Relaxed crystal structures

BeGa2SbAsTe (P3m1), relaxed in r2SCAN+rVV10:
{"group": "P3m1", "cell": {"a": 4.109, "c": 10.057}, "sites": [["Be", "1a", 0, 0, 0], ["Sb", "1a", 0, 0, 0.2412], ["Ga", "1b", "1/3", "2/3", 0.339], ["As", "1b", "1/3", "2/3", 0.5835], ["Ga", "1c", "2/3", "1/3", 0.6565], ["Te", "1c", "2/3", "1/3", 0.9224]]}

BeGaAlSbAsTe (P3m1), relaxed in r2SCAN+rVV10:
{"group": "P3m1", "cell": {"a": 4.115, "c": 10.055}, "sites": [["Be", "1a", 0, 0, 0], ["Sb", "1a", 0, 0, 0.2408], ["Ga", "1b", "1/3", "2/3", 0.338], ["As", "1b", "1/3", "2/3", 0.5839], ["Al", "1c", "2/3", "1/3", 0.6553], ["Te", "1c", "2/3", "1/3", 0.9211]]}

BeAl2SbAsTe (P3m1), relaxed in r2SCAN+rVV10:
{"group": "P3m1", "cell": {"a": 4.126, "c": 10.088}, "sites": [["Be", "1a", 0, 0, 0], ["Sb", "1a", 0, 0, 0.2397], ["Al", "1b", "1/3", "2/3", 0.3395], ["As", "1b", "1/3", "2/3", 0.5854], ["Al", "1c", "2/3", "1/3", 0.6572], ["Te", "1c", "2/3", "1/3", 0.9212]]}

BeAlGe2AsTe (P3m1), relaxed in r2SCAN+rVV10:
{"group": "P3m1", "cell": {"a": 4.006, "c": 9.818}, "sites": [["Be", "1a", 0, 0, 0], ["Ge", "1a", 0, 0, 0.2291], ["Ge", "1b", "1/3", "2/3", 0.3122], ["As", "1b", "1/3", "2/3", 0.5656], ["Al", "1c", "2/3", "1/3", 0.6447], ["Te", "1c", "2/3", "1/3", 0.915]]}

Be2GaAlSbAsTe2 (R3m), relaxed in r2SCAN+rVV10:
{"group": "R3m", "cell": {"a": 4.088, "c": 39.924}, "sites": [["Be", "3a", 0, 0, 0], ["Sb", "3a", 0, 0, 0.0608], ["Ga", "3a", 0, 0, 0.7521], ["As", "3a", 0, 0, 0.8143], ["Al", "3a", 0, 0, 0.4989], ["Te", "3a", 0, 0, 0.5662], ["Be", "3a", 0, 0, 0.2528], ["Te", "3a", 0, 0, 0.3133]]}

BeZnGaAlSbAsTe2 (R3m), relaxed in r2SCAN+rVV10:
{"group": "R3m", "cell": {"a": 4.153, "c": 40.85}, "sites": [["Zn", "3a", 0, 0, 0], ["Sb", "3a", 0, 0, 0.0634], ["Ga", "3a", 0, 0, 0.753], ["Te", "3a", 0, 0, 0.818], ["Be", "3a", 0, 0, 0.5041], ["As", "3a", 0, 0, 0.5589], ["Al", "3a", 0, 0, 0.243], ["Te", "3a", 0, 0, 0.3083]]}

Be2GaAlSbAsTe2 (P21), relaxed in r2SCAN+rVV10:
{"group": "P2_1", "cell": {"a": 8.173, "b": 5.764, "c": 8.154, "beta": 89.95}, "sites": [["Ga", "2a", 0.1359, 0.5, 0.1188], ["Al", "2a", 0.614, 0.4762, 0.1137], ["Sb", "2a", 0.8705, 0.744, 0.1423], ["As", "2a", 0.3811, 0.7413, 0.1388], ["Be", "2a", 0.8737, 0.9822, 0.3828], ["Be", "2a", 0.3776, 0.9631, 0.3676], ["Te", "2a", 0.1289, 0.2169, 0.3821], ["Te", "2a", 0.6216, 0.2143, 0.3857]]}

Be2GaAlSbAsTe2 (P21), relaxed in r2SCAN+rVV10:
{"group": "P2_1", "cell": {"a": 8.173, "b": 5.763, "c": 16.32, "beta": 90.02}, "sites": [["Ga", "2a", 0.1326, 0.4687, 0.072], ["Al", "2a", 0.6139, 0.4685, 0.061], ["Sb", "2a", 0.8748, 0.7287, 0.0634], ["As", "2a", 0.3736, 0.7242, 0.0637], ["Ga", "2a", 0.8848, 0, 0.1903], ["Al", "2a", 0.3652, 0.9691, 0.187], ["As", "2a", 0.1319, 0.2351, 0.1989], ["Sb", "2a", 0.619, 0.24, 0.1994], ["Be", "2a", 0.1254, 0.4528, 0.3137], ["Be", "2a", 0.6246, 0.477, 0.3201], ["Te", "2a", 0.8793, 0.7105, 0.3208], ["Te", "2a", 0.3702, 0.7076, 0.3219], ["Be", "2a", 0.8766, 0.9682, 0.4406], ["Be", "2a", 0.3732, 0.9703, 0.4403], ["Te", "2a", 0.1244, 0.2134, 0.4387], ["Te", "2a", 0.6253, 0.2145, 0.4395]]}
